Relaxed structures from a DFT study of SF4 adsorbed on bare Si(100), with buckled dimers (p(2×2))

They can include metastable forms and reference structures, such as a clean host or a free molecule. Learned potentials proposed many of the starting structures, and made any amorphous part.

A slab (F4H16SSi56), relaxed in r2SCAN+rVV10 with the first 32 atoms held:
77
Lattice="10.8715 0 0 0 10.8715 0 0 0 30" pbc="T T F"
H 0.814 0.797 5.007
H 6.227 0.815 5
H 1.92 1.904 5.007
H 7.338 1.927 5
H 3.515 3.532 5.007
H 8.969 3.509 5
H 4.622 4.638 5.007
H 10.08 4.62 5
H 6.25 6.233 5.007
H 0.791 6.251 5
H 7.356 7.339 5.007
H 1.903 7.362 5
H 3.533 8.945 5
H 8.951 8.968 5.007
H 4.644 10.056 5
H 10.057 10.074 5.007
Si 0 0 5.929
Si 5.436 0 5.929
Si 2.718 2.718 5.929
Si 8.154 2.718 5.929
Si 0 5.436 5.929
Si 5.436 5.436 5.929
Si 2.718 8.154 5.929
Si 8.154 8.154 5.929
Si 4.077 1.359 7.287
Si 9.513 1.359 7.287
Si 1.359 4.077 7.287
Si 6.795 4.077 7.287
Si 4.077 6.795 7.287
Si 9.513 6.795 7.287
Si 1.359 9.513 7.287
Si 6.795 9.513 7.287
Si 8.134 0.041 8.638
Si 5.479 2.682 8.648
Si 10.833 2.732 8.644
Si 2.734 5.436 8.649
Si 8.163 5.427 8.648
Si 0.044 8.111 8.637
Si 5.38 8.2 8.634
Si 2.718 10.858 8.65
Si 1.329 1.352 9.945
Si 4.125 4.059 9.945
Si 6.742 6.809 9.894
Si 9.525 9.518 9.866
Si 6.816 1.368 10.115
Si 9.495 4.064 10.072
Si 1.4 6.775 10.074
Si 4.051 9.537 10.093
Si 8.101 8.222 11.14
Si 2.713 2.714 11.249
Si 5.484 5.424 11.297
Si 10.85 10.809 11.286
Si 0.038 5.386 11.422
Si 5.417 0.024 11.489
Si 8.147 2.757 11.547
Si 2.748 8.124 11.502
Si 9.43 6.863 12.462
Si 6.727 9.371 12.736
Si 9.649 1.374 12.783
Si 4.092 1.524 12.777
Si 1.377 3.948 12.771
Si 4.264 6.815 12.783
Si 1.29 9.478 12.81
Si 6.739 4.175 12.88
Si 2.041 0.703 13.525
Si 3.441 4.771 13.503
Si 8.713 10.251 13.495
Si 7.661 6.189 13.817
Si 10.266 8.5 13.871
Si 0.464 2.272 14.199
Si 5.006 3.199 14.203
Si 5.873 7.769 14.268
F 10.458 5.752 15.156
S 9.356 6.96 15.643
F 8.34 8.142 16.257
F 8.758 5.918 16.733
F 10.452 7.41 16.739

A slab (F4H16SSi56), relaxed in r2SCAN+rVV10 with the first 32 atoms held:
77
Lattice="10.8715 0 0 0 10.8715 0 0 0 30" pbc="T T F"
H 0.814 0.797 5.007
H 6.227 0.815 5
H 1.92 1.904 5.007
H 7.338 1.927 5
H 3.515 3.532 5.007
H 8.969 3.509 5
H 4.622 4.638 5.007
H 10.08 4.62 5
H 6.25 6.233 5.007
H 0.791 6.251 5
H 7.356 7.339 5.007
H 1.903 7.362 5
H 3.533 8.945 5
H 8.951 8.968 5.007
H 4.644 10.056 5
H 10.057 10.074 5.007
Si 0 0 5.929
Si 5.436 0 5.929
Si 2.718 2.718 5.929
Si 8.154 2.718 5.929
Si 0 5.436 5.929
Si 5.436 5.436 5.929
Si 2.718 8.154 5.929
Si 8.154 8.154 5.929
Si 4.077 1.359 7.287
Si 9.513 1.359 7.287
Si 1.359 4.077 7.287
Si 6.795 4.077 7.287
Si 4.077 6.795 7.287
Si 9.513 6.795 7.287
Si 1.359 9.513 7.287
Si 6.795 9.513 7.287
Si 2.717 0.017 8.649
Si 8.14 0 8.65
Si 5.482 2.662 8.634
Si 10.835 2.762 8.648
Si 2.709 5.446 8.647
Si 8.195 5.417 8.637
Si 0.014 8.116 8.644
Si 5.393 8.198 8.637
Si 1.34 1.407 9.945
Si 4.09 4.023 9.893
Si 6.799 6.807 9.866
Si 9.505 9.482 9.945
Si 6.819 1.334 10.093
Si 9.521 4.099 10.115
Si 1.346 6.777 10.072
Si 4.057 9.554 10.073
Si 5.503 5.383 11.138
Si 10.866 10.867 11.249
Si 2.704 2.766 11.297
Si 8.09 8.132 11.287
Si 2.667 8.193 11.421
Si 5.406 0.031 11.502
Si 8.177 2.7 11.489
Si 0.038 5.431 11.547
Si 4.146 6.713 12.461
Si 6.654 4.012 12.736
Si 9.677 1.376 12.777
Si 4.098 1.548 12.783
Si 9.529 6.933 12.784
Si 6.759 9.444 12.81
Si 1.23 9.532 12.769
Si 1.456 4.022 12.879
Si 2.053 0.725 13.501
Si 7.533 5.998 13.495
Si 8.856 10.196 13.526
Si 3.469 4.945 13.815
Si 5.78 7.55 13.872
Si 0.48 2.288 14.203
Si 10.426 8.62 14.2
Si 5.052 3.158 14.268
F 3.023 7.743 15.142
S 4.23 6.644 15.638
F 5.408 5.632 16.262
F 3.182 6.049 16.724
F 4.672 7.745 16.733

A slab (F4H16SSi56), relaxed in r2SCAN+rVV10 with the first 32 atoms held:
77
Lattice="10.8715 0 0 0 10.8715 0 0 0 30" pbc="T T F"
H 0.814 0.797 5.007
H 6.227 0.815 5
H 1.92 1.904 5.007
H 7.338 1.927 5
H 3.515 3.532 5.007
H 8.969 3.509 5
H 4.622 4.638 5.007
H 10.08 4.62 5
H 6.25 6.233 5.007
H 0.791 6.251 5
H 7.356 7.339 5.007
H 1.903 7.362 5
H 3.533 8.945 5
H 8.951 8.968 5.007
H 4.644 10.056 5
H 10.057 10.074 5.007
Si 0 0 5.929
Si 5.436 0 5.929
Si 2.718 2.718 5.929
Si 8.154 2.718 5.929
Si 0 5.436 5.929
Si 5.436 5.436 5.929
Si 2.718 8.154 5.929
Si 8.154 8.154 5.929
Si 4.077 1.359 7.287
Si 9.513 1.359 7.287
Si 1.359 4.077 7.287
Si 6.795 4.077 7.287
Si 4.077 6.795 7.287
Si 9.513 6.795 7.287
Si 1.359 9.513 7.287
Si 6.795 9.513 7.287
Si 8.125 0.03 8.631
Si 0.035 8.117 8.634
Si 5.422 8.168 8.636
Si 2.76 10.822 8.619
Si 0 2.735 8.661
Si 5.406 2.725 8.666
Si 8.19 5.425 8.651
Si 2.672 5.471 8.652
Si 1.362 1.277 9.903
Si 6.773 6.775 9.935
Si 9.466 9.454 9.871
Si 6.801 1.399 10.05
Si 3.944 4.046 9.981
Si 9.578 4.131 10.084
Si 1.372 6.824 10.114
Si 4.109 9.519 10.061
Si 5.348 5.441 11.229
Si 10.83 10.766 11.187
Si 8.15 8.141 11.263
Si 5.504 0.004 11.437
Si 2.643 2.58 11.371
Si 8.16 2.798 11.402
Si 2.755 8.2 11.476
Si 0.01 5.505 11.56
Si 9.736 1.514 12.584
Si 6.78 4.234 12.696
Si 4.276 6.894 12.733
Si 6.88 9.492 12.727
Si 1.381 9.674 12.716
Si 4.038 1.246 12.778
Si 9.409 6.884 12.788
Si 1.03 2.29 13.198
Si 4.803 3.303 13.451
Si 1.08 4.566 13.508
Si 8.869 10.438 13.48
Si 10.462 8.697 13.864
Si 3.333 5.134 13.985
Si 7.501 6.121 13.978
Si 2.279 0.489 14.175
Si 5.882 7.881 14.176
F 9.795 3.81 15.229
S 10.835 5.093 15.288
F 10.723 8.443 15.428
F 7.814 5.622 15.472
F 3.414 5.382 15.571

A slab (F4H16SSi56), relaxed in r2SCAN+rVV10 with the first 32 atoms held:
77
Lattice="10.8715 0 0 0 10.8715 0 0 0 30" pbc="T T F"
H 0.814 0.797 5.007
H 6.227 0.815 5
H 1.92 1.904 5.007
H 7.338 1.927 5
H 3.515 3.532 5.007
H 8.969 3.509 5
H 4.622 4.638 5.007
H 10.08 4.62 5
H 6.25 6.233 5.007
H 0.791 6.251 5
H 7.356 7.339 5.007
H 1.903 7.362 5
H 3.533 8.945 5
H 8.951 8.968 5.007
H 4.644 10.056 5
H 10.057 10.074 5.007
Si 0 0 5.929
Si 5.436 0 5.929
Si 2.718 2.718 5.929
Si 8.154 2.718 5.929
Si 0 5.436 5.929
Si 5.436 5.436 5.929
Si 2.718 8.154 5.929
Si 8.154 8.154 5.929
Si 4.077 1.359 7.287
Si 9.513 1.359 7.287
Si 1.359 4.077 7.287
Si 6.795 4.077 7.287
Si 4.077 6.795 7.287
Si 9.513 6.795 7.287
Si 1.359 9.513 7.287
Si 6.795 9.513 7.287
Si 5.455 2.701 8.643
Si 10.844 2.754 8.639
Si 8.178 5.419 8.642
Si 2.701 5.457 8.644
Si 5.399 8.192 8.639
Si 2.737 10.849 8.642
Si 8.14 0 8.651
Si 0.026 8.122 8.65
Si 1.36 1.375 9.9
Si 4.064 4.066 9.934
Si 6.768 6.79 9.896
Si 9.512 9.482 9.955
Si 6.8 1.355 10.053
Si 9.525 4.099 10.09
Si 1.373 6.797 10.082
Si 4.064 9.515 10.096
Si 0.019 0.005 11.225
Si 5.391 5.486 11.238
Si 2.69 2.728 11.26
Si 8.105 8.104 11.286
Si 8.151 2.716 11.441
Si 5.421 0.045 11.46
Si 0.054 5.42 11.499
Si 2.717 8.144 11.505
Si 9.61 1.349 12.716
Si 4.039 1.488 12.729
Si 6.69 4.107 12.674
Si 6.79 9.475 12.744
Si 1.257 9.571 12.722
Si 1.53 4.077 12.789
Si 4.05 6.647 12.782
Si 9.602 6.921 12.786
Si 7.603 6.055 13.491
Si 8.887 10.15 13.488
Si 2.24 0.506 13.874
Si 0.559 2.248 13.927
Si 5.864 7.658 13.898
Si 4.82 3.368 13.965
Si 10.488 8.622 14.169
Si 3.119 5.047 14.275
F 0.121 2.566 15.439
F 5.404 2.876 15.381
F 5.668 7.916 15.465
S 2.652 10.385 15.711
F 3.441 0.652 16.59
